Relaxed structures from a DFT study of interstitial O near the interface of amorphous Al2O3 on amorphous InGaZn4O7

They can include metastable forms and reference structures, such as a clean host or a free molecule. Learned potentials proposed many of the starting structures, and made any amorphous part.

A periodic cell (Al52Ga11In11O156Zn44, charge -1, net moment 1 μB), relaxed in r2SCAN:
274
Lattice="11 0 0 0 11 0 0 0 25.5228" pbc="T T T"
Zn 0.292 1.308 0.002
Zn 3.622 4.439 0.041
Al 3.518 1.339 0.051
O 5.578 4.043 0.209
O 8.542 7.776 0.167
Al 10.712 4.617 0.369
Zn 2.246 6.995 0.382
Zn 10.492 7.903 0.407
Zn 5.049 8.633 0.354
In 7.528 5.8 0.647
O 7.001 9.751 0.601
Ga 6.395 0.447 0.668
O 3.174 8.886 0.787
Zn 8.622 2.287 1.199
O 2.997 5.624 1.446
O 5.987 7.221 1.407
O 3.959 1.841 1.694
O 10.409 1.573 1.91
O 7.802 3.936 2.036
O 0.878 7.608 2.114
In 7.742 8.448 2.117
O 6.846 1.314 2.222
O 10.848 4.52 2.173
In 5.76 3.187 2.259
Zn 4.474 6.519 2.384
Zn 1.376 5.707 2.597
O 8.633 6.578 2.56
Zn 2.368 8.895 2.63
Zn 10.692 10.912 2.781
O 9.55 9.347 2.973
Ga 3.054 0.961 3.064
O 1.676 10.676 3.069
Zn 0.331 2.769 3.151
O 4.905 4.874 3.309
Zn 10.5 7.68 3.536
In 8.967 4.79 3.604
O 3.809 7.912 3.63
O 6.967 9.564 3.677
O 2.171 2.437 3.821
Zn 6.304 0.627 3.936
O 4.391 10.987 3.861
O 5.468 2.534 4.407
O 1.986 5.463 4.461
Zn 5.286 8.939 4.452
Ga 8.66 10.005 4.617
O 10.223 3.365 4.732
In 3.473 3.834 4.653
O 10.293 0.144 4.819
Zn 5.775 5.744 4.814
O 0.957 8.386 4.874
O 9.973 6.316 5.024
Zn 2.635 7.295 5.09
Zn 1.076 10.345 5.103
O 7.594 4.999 5.265
O 7.685 0.426 5.389
O 6.376 7.367 5.582
Zn 4.285 0.492 5.744
In 0.402 4.821 5.743
O 8.931 8.639 5.835
Zn 9.454 1.579 5.909
Ga 8.158 6.845 5.904
O 4.664 4.685 6.096
O 2.426 0.202 6.214
In 6.464 3.247 6.184
O 5.101 9.746 6.217
In 10.78 7.962 6.6
O 1.851 3.569 6.668
O 3.283 7.719 6.854
Zn 6.667 10.79 6.936
O 5.411 1.454 7.049
Zn 1.531 1.649 7.016
O 8.22 2.476 7.143
Zn 5.359 8.134 7.244
O 0.595 6.159 7.426
Zn 2.799 9.578 7.449
O 10.723 1.476 7.607
O 0.798 9.409 7.613
O 8.748 6.861 7.739
Zn 4.694 5.128 7.977
O 6.261 4.039 8.215
Zn 2.349 6.795 8.241
Zn 9.723 2.872 8.539
Ga 1.998 3.829 8.522
O 6.789 9.625 8.462
Zn 4.253 1.179 8.584
O 5.614 6.759 8.551
Zn 0.066 10.844 8.65
Zn 7.01 2.342 8.779
Zn 7.318 5.626 8.843
O 2.583 2.113 8.898
Zn 10.263 5.726 8.932
O 3.871 10.293 8.93
O 3.134 5.12 9.133
In 8.386 8.497 9.138
O 8.811 4.475 9.344
O 0.417 4.009 9.414
O 9.528 10.143 9.71
O 5.706 1.402 9.936
O 2.418 7.705 9.886
O 8.577 2.048 10.069
Zn 5.722 10.234 10.088
O 10.452 7.146 10.245
O 1.188 10.978 10.27
O 7.55 7.088 10.427
Zn 5.544 7.29 10.403
In 2.866 9.611 10.697
Ga 8.574 0.382 10.828
In 2.167 1.706 10.986
Ga 8.441 3.688 11.098
Ga 1.094 7.266 11.052
Zn 3.483 5.125 11.215
O 6.621 3.917 11.344
O 4.79 8.852 11.261
Ga 5.428 2.488 11.383
Zn 0.425 4.41 11.367
Zn 10.802 9.995 11.408
O 7.179 10.402 11.382
O 3.725 3.2 11.515
Zn 8.998 6.958 11.736
O 3.506 0.32 11.821
O 9.623 4.948 11.838
O 4.956 6.149 11.95
O 1.715 5.775 12.047
O 1.205 8.815 12.038
O 9.797 0.437 12.189
O 0.743 2.678 12.161
O 9.414 8.661 12.647
Zn 6.49 5.316 12.768
O 8.47 2.655 12.873
Zn 4.762 7.853 12.99
Zn 7.757 9.593 13.028
O 5.65 1.645 13.126
Ga 10.2 1.999 13.13
Al 4.144 0.542 13.42
O 8.021 6.246 13.605
Zn 0.028 8.595 13.685
Zn 9.682 5.288 13.789
O 3.027 7.542 13.869
Al 2.015 6.081 14.013
Ga 7.13 2.438 14.107
Zn 1.591 2.698 14.142
Zn 4.328 3.275 14.05
O 6.366 8.342 14.108
O 2.741 4.438 14.215
O 0.228 6.681 14.21
O 3.211 1.671 14.292
O 6.204 4.089 14.329
O 4.252 9.995 14.341
O 0.223 1.255 14.411
O 10.538 3.735 14.392
O 7.226 10.664 14.602
O 1.261 9.631 14.823
Al 2.881 8.926 14.939
Al 7.598 7.326 14.968
Al 5.814 9.781 15.267
Al 0.389 0.003 15.547
O 7.825 1.913 15.752
O 9.089 7.819 15.831
O 9.732 10.425 15.943
Al 8.154 0.204 15.969
O 4.356 5.707 15.994
O 1.823 6.017 15.964
Al 0.188 6.731 16.04
O 4.604 3.26 16.143
Al 10.775 3.778 16.113
Al 2.972 4.452 16.131
Al 5.912 4.795 16.051
O 1.511 3.259 16.247
O 6.822 6.397 16.218
O 5.344 0.172 16.563
O 10.125 5.424 16.585
O 3.208 8.422 16.586
O 6.434 8.931 16.703
O 7.419 4.172 16.975
Al 9.75 8.974 16.969
O 0.933 0.534 17.05
Al 4.851 1.801 17.101
O 0.357 8.208 17.063
O 9.867 2.868 17.247
Al 3.533 6.505 17.404
Al 1.636 2.001 17.525
Al 7.973 2.539 17.528
Al 8.575 5.376 17.547
O 7.762 0.068 17.716
Al 6.442 7.477 17.79
Al 1.948 8.67 17.835
O 3.304 1.547 17.939
O 3.076 4.745 17.916
Al 6.111 10.28 18.001
O 6.177 2.357 18.192
O 5.051 6.554 18.419
O 7.806 6.617 18.555
O 2.44 7.208 18.624
O 9.483 9.447 18.659
O 2.256 10.054 18.84
O 1.114 2.954 18.91
O 8.789 1.935 19.113
Al 10.218 3.087 19.114
O 9.206 4.6 19.096
O 5.975 8.829 19.062
Al 8.954 0.169 19.247
Al 3.362 0.366 19.266
O 5.118 0.158 19.35
Al 2.529 4.196 19.474
Al 5.762 3.112 19.717
O 6.485 4.708 20.044
O 3.959 3.128 20.091
O 1.166 5.298 20.082
Al 5.223 5.947 20.072
O 0.745 8.435 20.14
Al 10.015 8.541 20.068
O 10.7 0.271 20.214
Al 8.214 5.641 20.159
Al 2.052 6.974 20.338
Al 1.198 10.171 20.412
O 9.342 7.033 20.458
O 7.743 10.781 20.52
O 3.601 5.604 20.633
Al 5.057 8.665 20.571
O 2.452 0.454 20.791
Al 6.132 0.375 20.93
O 10.577 3.039 20.941
O 3.325 8.354 20.971
O 5.916 2.102 21.144
O 5.886 7.176 21.175
Al 0.619 4.357 21.444
Al 10.761 1.426 21.663
O 9.535 9.217 21.654
O 5.302 9.991 21.675
Al 4.276 2.661 21.852
O 8.43 5.563 22.023
O 2.251 3.775 22.058
O 1.858 6.662 22.14
Al 9.045 7.31 22.192
Al 8.383 10.505 22.212
O 9.219 1.103 22.4
O 0.928 10.133 22.354
Al 3.337 5.361 22.513
Al 2.355 0.354 22.59
O 3.983 1.159 22.758
O 4.77 4.109 22.808
Al 2.994 8.094 22.752
O 6.857 0.345 22.979
O 1.077 1.666 22.951
O 10.841 4.819 22.981
O 7.652 7.976 22.996
O 4.242 6.863 23.15
Al 6.007 7.23 23.073
Al 8.999 4.581 23.349
O 10.455 7.514 23.27
O 7.634 3.387 23.365
Al 10.595 9.343 23.359
Al 5.074 10.584 23.399
O 3.239 9.864 23.471
Al 8.077 1.661 23.686
Al 0.848 6.381 23.661
Al 1.723 3.306 23.807
O 8.949 10 23.905
Al 6.117 4.195 23.986
O 2.342 5.135 24.091
O 5.767 8.872 24.099
O 6.581 5.882 24.16
O 1.958 7.887 24.227
Al 7.688 8.929 24.559
O 3.153 2.772 24.718
O 9.505 1.87 24.918
Al 2.088 9.605 25.001
O 4.875 0.271 25.143
O 9.115 4.808 25.129
O 0.269 9.526 25.076
O 0.602 3.273 25.214
O 7.31 1.707 25.286
O 0.374 6.184 25.435
O 2.044 0.375 25.455

A periodic cell (Al52Ga11In11O156Zn44, charge -1, net moment 1 μB), relaxed in r2SCAN:
274
Lattice="11 0 0 0 11 0 0 0 25.5228" pbc="T T T"
Al 3.636 1.329 0.069
Zn 3.274 4.394 0.236
O 8.514 7.705 0.244
Zn 0.555 1.425 0.254
Zn 10.472 7.817 0.325
Zn 5.057 8.663 0.341
O 5.309 4.151 0.42
Ga 6.697 0.493 0.503
Zn 2.102 7.003 0.461
O 6.969 9.705 0.59
O 3.189 8.896 0.807
In 7.501 5.789 0.882
O 5.936 7.195 1.408
Zn 8.642 2.337 1.471
O 2.836 5.65 1.568
O 3.878 1.881 1.727
O 10.45 1.579 1.883
O 0.791 7.613 2.047
O 6.823 1.378 2.118
O 7.715 3.965 2.127
In 7.702 8.483 2.155
In 5.644 3.196 2.35
Zn 4.403 6.512 2.397
O 10.716 4.464 2.574
Zn 1.164 5.654 2.599
Zn 2.319 8.89 2.635
O 8.524 6.621 2.721
Zn 10.692 10.898 2.815
O 9.502 9.374 2.995
Ga 3.016 0.954 3.092
O 1.647 10.677 3.058
Zn 0.299 2.776 3.32
O 4.824 4.899 3.387
Zn 10.435 7.677 3.523
O 3.765 7.926 3.632
In 8.957 4.786 3.716
O 6.92 9.603 3.696
O 4.386 10.989 3.836
Zn 6.308 0.622 3.853
O 2.154 2.412 3.903
O 5.48 2.502 4.425
O 1.922 5.486 4.511
Zn 5.215 8.982 4.452
Ga 8.641 10.027 4.648
In 3.379 3.883 4.737
O 10.282 0.157 4.823
O 0.911 8.382 4.825
Zn 5.739 5.755 4.866
O 10.162 3.276 4.963
O 9.931 6.343 5.108
Zn 2.589 7.292 5.086
Zn 1.028 10.326 5.21
O 7.555 4.997 5.325
O 7.664 0.463 5.369
O 6.355 7.39 5.592
Zn 4.301 0.568 5.701
In 0.358 4.821 5.792
Ga 8.129 6.873 5.933
O 8.9 8.677 5.878
Zn 9.445 1.596 5.95
O 4.659 4.658 6.142
O 2.447 0.252 6.188
In 6.455 3.239 6.217
O 5.042 9.776 6.229
In 10.763 7.954 6.591
O 1.867 3.59 6.688
O 3.272 7.723 6.839
Zn 6.643 10.819 6.919
Zn 1.522 1.669 7.003
O 5.388 1.471 7.061
O 8.174 2.421 7.211
Zn 5.364 8.156 7.246
Zn 2.867 9.61 7.389
O 0.585 6.178 7.458
O 0.807 9.486 7.467
O 10.732 1.481 7.632
O 8.724 6.874 7.765
Zn 4.696 5.131 8.013
Zn 2.357 6.804 8.236
O 6.257 4.044 8.259
O 6.766 9.634 8.437
Ga 2.002 3.836 8.544
Zn 4.242 1.183 8.589
Zn 9.711 2.865 8.551
O 5.608 6.775 8.553
Zn 0.083 10.83 8.637
Zn 6.996 2.339 8.819
O 2.583 2.122 8.92
Zn 7.32 5.629 8.855
O 3.867 10.299 8.934
Zn 10.259 5.731 8.953
In 8.354 8.513 9.142
O 3.13 5.132 9.159
O 0.418 4.014 9.426
O 8.815 4.473 9.354
O 9.54 10.134 9.695
O 2.394 7.723 9.874
O 5.695 1.391 9.954
O 8.583 2.045 10.093
Zn 5.713 10.235 10.079
O 10.455 7.15 10.262
O 1.184 10.965 10.266
O 7.546 7.09 10.438
Zn 5.541 7.29 10.405
In 2.864 9.611 10.693
Ga 8.587 0.371 10.821
In 2.16 1.698 10.988
Ga 8.447 3.686 11.109
Ga 1.098 7.264 11.062
Zn 3.486 5.118 11.225
O 4.786 8.852 11.259
O 7.201 10.36 11.347
Ga 5.429 2.485 11.395
O 6.626 3.909 11.357
Zn 0.427 4.406 11.375
Zn 10.802 9.978 11.405
O 3.729 3.197 11.551
Zn 9.003 6.956 11.736
O 3.499 0.319 11.824
O 9.626 4.947 11.844
O 4.96 6.143 11.95
O 1.213 8.813 12.05
O 1.719 5.772 12.053
O 9.798 0.42 12.194
O 0.744 2.67 12.162
O 9.424 8.652 12.653
Zn 6.497 5.317 12.768
O 8.48 2.652 12.882
Zn 4.761 7.847 12.982
Zn 7.765 9.58 13.014
O 5.66 1.626 13.129
Ga 10.204 1.986 13.128
Al 4.144 0.54 13.418
O 8.026 6.239 13.611
Zn 0.035 8.6 13.695
Zn 9.688 5.284 13.793
O 3.029 7.535 13.862
Zn 4.323 3.278 14.028
Al 2.018 6.077 14.01
Ga 7.134 2.429 14.105
Zn 1.595 2.692 14.145
O 6.365 8.323 14.099
O 2.742 4.436 14.217
O 0.232 6.681 14.212
O 3.219 1.667 14.301
O 6.205 4.078 14.322
O 4.257 9.986 14.322
O 0.227 1.248 14.412
O 10.555 3.732 14.384
O 7.244 10.637 14.593
O 1.272 9.636 14.831
Al 2.887 8.924 14.923
Al 7.599 7.321 14.97
Al 5.818 9.765 15.243
Al 0.395 0.004 15.557
O 7.837 1.89 15.742
O 9.072 7.824 15.848
Al 8.168 0.182 15.96
Al 5.915 4.778 16.042
O 4.369 5.704 15.991
O 1.835 6.019 15.965
Al 0.197 6.721 16.037
O 9.747 10.409 15.953
O 4.604 3.257 16.136
Al 10.782 3.774 16.105
Al 2.981 4.449 16.134
O 1.518 3.263 16.248
O 6.855 6.371 16.229
O 5.357 0.155 16.532
O 10.123 5.419 16.567
O 3.218 8.421 16.568
O 6.407 8.903 16.683
O 7.417 4.151 16.964
Al 9.749 8.964 16.991
O 0.916 0.555 17.061
Al 4.849 1.779 17.062
O 0.355 8.199 17.05
O 9.876 2.858 17.232
Al 3.536 6.507 17.391
Al 1.639 2.013 17.531
Al 7.993 2.526 17.508
Al 8.561 5.379 17.512
O 7.781 0.019 17.707
Al 6.464 7.471 17.789
Al 1.944 8.661 17.797
O 3.308 1.523 17.909
O 3.077 4.748 17.919
Al 6.127 10.254 17.964
O 6.187 2.316 18.149
O 5.053 6.581 18.406
O 7.832 6.62 18.56
O 2.443 7.217 18.604
O 9.495 9.409 18.696
O 2.22 10.039 18.806
O 1.113 2.969 18.914
O 8.801 1.911 19.089
Al 10.217 3.08 19.105
O 9.192 4.58 19.059
O 6.052 8.828 19.066
Al 3.354 0.323 19.216
O 5.112 0.114 19.306
Al 8.987 0.148 19.256
Al 2.514 4.223 19.494
Al 5.753 3.106 19.642
O 3.966 3.12 20.045
O 6.46 4.696 19.984
Al 5.208 5.943 20.044
O 1.13 5.347 20.074
Al 8.196 5.6 20.129
O 0.732 8.416 20.146
Al 9.991 8.488 20.125
O 10.719 0.294 20.231
Al 2.043 7.004 20.312
Al 1.19 10.156 20.402
O 9.355 6.953 20.539
O 7.781 10.818 20.544
O 3.577 5.612 20.577
Al 5.109 8.663 20.558
O 2.491 0.41 20.755
Al 6.144 0.362 20.836
O 10.55 3.056 20.941
O 3.378 8.385 20.947
O 5.951 2.086 21.063
O 5.912 7.152 21.154
Al 0.554 4.407 21.43
Al 10.78 1.456 21.671
O 9.533 9.246 21.654
O 5.386 9.99 21.663
Al 4.328 2.619 21.767
O 2.182 3.8 21.964
O 8.348 5.378 21.968
O 1.923 6.731 22.119
Al 9.094 7.076 22.28
O 0.995 10.072 22.338
Al 8.397 10.515 22.252
Al 3.287 5.373 22.446
Al 2.409 0.307 22.543
O 9.289 1.067 22.51
O 4.029 1.146 22.706
O 4.59 4.107 22.705
Al 3.053 8.117 22.738
O 1.167 1.625 22.882
O 6.903 0.359 23.033
O 0.017 4.992 22.992
Al 6.008 7.143 23.039
O 4.258 6.844 23.118
O 7.711 7.717 23.111
O 10.511 7.531 23.245
Al 10.599 9.336 23.322
Al 7.941 4.56 23.444
Al 5.159 10.614 23.377
O 3.307 9.869 23.489
Al 8.043 1.766 23.64
O 6.862 3.121 23.622
Al 0.95 6.456 23.634
Al 1.84 3.23 23.691
O 9.288 3.234 23.701
O 8.932 9.884 23.909
O 6.486 5.623 24.001
O 2.397 5.1 24.072
O 5.817 8.829 24.063
Al 5.531 4.103 24.189
O 2.034 7.864 24.259
Al 7.697 8.819 24.571
O 3.26 2.761 24.696
Al 10.505 4.507 24.677
O 8.803 4.904 25.021
O 0.301 9.504 25.045
Al 2.116 9.594 25.006
O 5.072 0.41 25.102
O 0.626 3.201 25.061
O 0.271 6.057 25.319
O 8.145 1.396 25.363
O 2.156 0.368 25.472

A periodic cell (Al52Ga11In11O156Zn44, charge -2), relaxed in r2SCAN:
274
Lattice="11 0 0 0 11 0 0 0 25.5228" pbc="T T T"
O 2.2 0.404 0.096
Al 3.645 1.418 0.076
Zn 0.573 1.475 0.096
Zn 3.62 4.518 0.119
Zn 10.411 7.967 0.1
O 8.48 7.737 0.18
O 5.602 4.114 0.257
Al 10.706 4.703 0.425
Zn 5.109 8.694 0.384
Ga 6.657 0.534 0.497
Zn 2.206 7.1 0.479
In 7.42 5.779 0.563
O 6.97 9.75 0.615
O 3.246 8.947 0.806
Zn 8.619 2.4 1.323
O 3.003 5.69 1.495
O 6.029 7.22 1.462
O 3.998 1.949 1.73
O 10.442 1.665 1.785
O 6.88 1.419 2.113
O 7.79 4.069 2.094
In 7.776 8.471 2.123
O 10.837 4.601 2.236
O 1.028 7.664 2.18
In 5.744 3.251 2.305
Zn 4.48 6.57 2.421
Zn 10.719 0.002 2.725
Zn 1.394 5.769 2.661
Zn 2.451 8.984 2.654
O 8.828 6.783 2.794
O 9.556 9.485 2.917
Ga 3.07 1.022 3.045
Zn 0.342 2.843 3.143
O 1.684 10.747 3.063
O 4.883 4.92 3.359
Zn 10.512 7.77 3.443
In 9 4.888 3.652
O 3.844 7.958 3.675
O 6.978 9.619 3.657
O 4.401 0.034 3.834
Zn 6.325 0.645 3.831
O 2.168 2.485 3.815
O 5.511 2.546 4.399
O 1.983 5.491 4.523
Zn 5.344 8.948 4.471
Ga 8.692 10.059 4.587
O 10.226 3.377 4.731
In 3.456 3.871 4.685
O 10.318 0.223 4.775
Zn 5.769 5.777 4.86
O 0.929 8.421 4.866
Zn 2.616 7.347 5.091
Zn 1.072 10.377 5.079
O 9.993 6.299 5.187
O 7.698 0.477 5.344
O 7.586 5.03 5.278
O 6.389 7.403 5.602
Zn 4.301 0.512 5.719
In 0.404 4.818 5.801
O 8.949 8.685 5.803
Zn 9.466 1.626 5.885
Ga 8.178 6.887 5.909
O 4.674 4.681 6.121
O 2.438 0.205 6.203
In 6.483 3.26 6.177
O 5.117 9.781 6.212
In 10.781 7.951 6.597
O 1.866 3.559 6.679
O 3.289 7.742 6.858
Zn 6.693 10.821 6.898
O 5.415 1.473 7.044
Zn 1.539 1.635 7.031
O 8.227 2.481 7.144
Zn 5.367 8.179 7.266
Zn 2.785 9.591 7.445
O 0.625 6.164 7.484
O 10.727 1.474 7.603
O 0.793 9.404 7.618
O 8.747 6.91 7.754
Zn 4.711 5.128 7.998
O 6.284 4.051 8.218
Zn 2.374 6.801 8.249
O 6.786 9.647 8.436
Zn 9.727 2.869 8.539
Ga 2.012 3.818 8.536
O 5.615 6.775 8.549
Zn 4.258 1.166 8.572
Zn 0.062 10.84 8.649
Zn 7.001 2.342 8.774
Zn 7.337 5.644 8.835
O 2.586 2.094 8.897
Zn 10.278 5.726 8.948
O 3.869 10.282 8.931
O 3.146 5.109 9.139
In 8.367 8.517 9.153
O 8.822 4.478 9.337
O 0.426 3.978 9.421
O 9.529 10.146 9.708
O 5.705 1.387 9.931
O 2.433 7.687 9.906
O 8.572 2.039 10.053
Zn 5.715 10.228 10.077
O 10.459 7.127 10.274
O 1.186 10.963 10.271
O 7.55 7.084 10.427
Zn 5.543 7.278 10.409
In 2.864 9.596 10.702
Ga 8.572 0.381 10.83
In 2.159 1.687 10.993
Ga 8.431 3.67 11.09
Ga 1.103 7.246 11.066
Zn 3.483 5.098 11.219
O 6.607 3.895 11.33
O 4.795 8.843 11.265
Ga 5.416 2.463 11.387
Zn 0.427 4.375 11.373
Zn 10.795 9.977 11.416
O 7.185 10.373 11.357
O 3.714 3.172 11.49
Zn 8.996 6.929 11.739
O 3.502 0.299 11.827
O 9.625 4.908 11.832
O 4.951 6.13 11.941
O 1.719 5.739 12.035
O 1.201 8.802 12.04
O 9.799 0.433 12.18
O 0.744 2.652 12.187
O 9.402 8.65 12.627
O 8.447 2.62 12.847
Zn 6.463 5.274 12.769
Zn 4.753 7.828 12.992
Zn 7.737 9.561 13.016
O 5.641 1.619 13.122
Ga 10.184 1.985 13.152
Al 4.148 0.5 13.427
O 8.006 6.199 13.565
Zn 0.003 8.549 13.683
Zn 9.663 5.229 13.782
O 3.01 7.496 13.848
Al 1.991 6.033 13.999
Ga 7.126 2.414 14.105
Zn 4.328 3.231 14.102
O 6.37 8.3 14.105
Zn 1.588 2.623 14.168
O 2.728 4.385 14.199
O 0.194 6.619 14.15
O 3.217 1.619 14.311
O 6.2 4.06 14.337
O 4.253 9.942 14.337
O 0.203 1.188 14.41
O 10.469 3.659 14.415
O 7.206 10.64 14.58
O 1.248 9.575 14.813
Al 7.6 7.258 14.946
Al 2.868 8.871 14.931
Al 5.82 9.735 15.274
Al 0.363 10.932 15.549
O 7.839 1.882 15.726
O 9.159 7.702 15.722
Al 8.149 0.17 15.945
O 1.759 5.967 15.903
O 9.703 10.343 15.943
O 4.337 5.669 15.977
Al 0.114 6.688 15.996
Al 10.734 3.707 16.138
Al 2.921 4.453 16.113
Al 5.91 4.755 16.08
O 1.483 3.217 16.237
O 4.615 3.224 16.159
O 6.803 6.365 16.202
O 5.328 0.126 16.566
O 10.117 5.352 16.611
O 3.204 8.36 16.569
O 6.535 8.917 16.696
Al 9.691 8.855 16.939
O 0.942 0.491 17.023
O 7.419 4.104 17.008
O 0.337 8.158 17.043
Al 4.843 1.763 17.122
O 9.839 2.801 17.293
Al 3.583 6.479 17.415
Al 1.618 1.958 17.517
Al 7.963 2.425 17.574
Al 8.609 5.247 17.627
O 7.735 0.151 17.693
Al 6.497 7.436 17.797
Al 1.928 8.606 17.827
O 3.288 1.525 17.938
O 3.041 4.732 17.884
Al 6.113 10.255 18.003
O 6.156 2.329 18.225
O 5.102 6.475 18.398
O 9.115 9.15 18.541
O 7.82 6.515 18.563
O 2.486 7.173 18.62
O 2.282 9.992 18.81
O 1.093 2.918 18.9
O 5.902 8.79 19.015
Al 8.905 0.041 19.215
O 8.808 1.846 19.192
Al 10.221 2.991 19.205
O 9.236 4.524 19.181
O 5.092 0.129 19.341
Al 3.332 0.326 19.251
Al 2.484 4.167 19.423
Al 5.741 3.135 19.728
O 10.546 10.659 19.846
Al 9.991 8.642 20.026
O 3.929 3.181 20.064
O 6.496 4.705 20.104
O 1.197 5.284 20.086
Al 5.244 5.957 20.09
O 0.739 8.333 20.097
Al 8.271 5.623 20.223
Al 2.052 6.984 20.334
Al 1.155 10.107 20.353
O 9.331 7.058 20.491
O 7.657 10.663 20.484
Al 5.019 8.695 20.555
O 2.358 0.481 20.728
O 3.615 5.67 20.652
Al 6.105 0.39 20.918
O 10.671 3.032 21.023
O 3.291 8.415 20.967
O 5.852 2.11 21.136
O 5.88 7.223 21.164
Al 0.669 4.416 21.489
O 9.528 9.145 21.709
O 5.263 10.014 21.677
Al 4.183 2.729 21.837
O 2.28 3.764 22.111
O 8.548 5.475 22.101
O 1.864 6.711 22.155
Al 9.092 7.272 22.234
Al 8.312 10.385 22.189
O 9.2 0.888 22.251
O 0.957 10.108 22.294
Al 10.566 1.914 22.377
Al 2.316 0.377 22.529
Al 3.348 5.449 22.511
O 3.929 1.203 22.718
Al 2.96 8.174 22.75
O 4.704 4.186 22.774
O 6.838 0.381 22.943
O 10.999 4.92 23.039
Al 5.976 7.3 23.048
O 7.653 7.951 22.996
O 4.223 6.964 23.131
O 1.137 1.663 23.216
Al 10.589 9.415 23.291
O 7.357 3.389 23.44
Al 9.034 4.369 23.424
O 10.469 7.564 23.379
Al 5.07 10.665 23.378
Al 8.102 1.75 23.519
O 3.237 9.943 23.503
O 9.688 2.75 23.63
Al 0.895 6.421 23.695
Al 1.778 3.441 23.899
O 8.924 9.963 23.925
Al 5.982 4.279 23.979
O 2.409 5.216 24.133
O 5.776 8.935 24.093
O 6.455 5.957 24.165
O 1.977 7.94 24.271
Al 7.66 8.913 24.557
O 3.219 2.849 24.766
O 0.302 9.656 25.025
Al 2.133 9.668 25.028
O 5.051 0.471 25.086
O 9.092 4.817 25.208
O 8.031 1.445 25.273
O 0.704 3.391 25.365
O 0.379 6.256 25.486
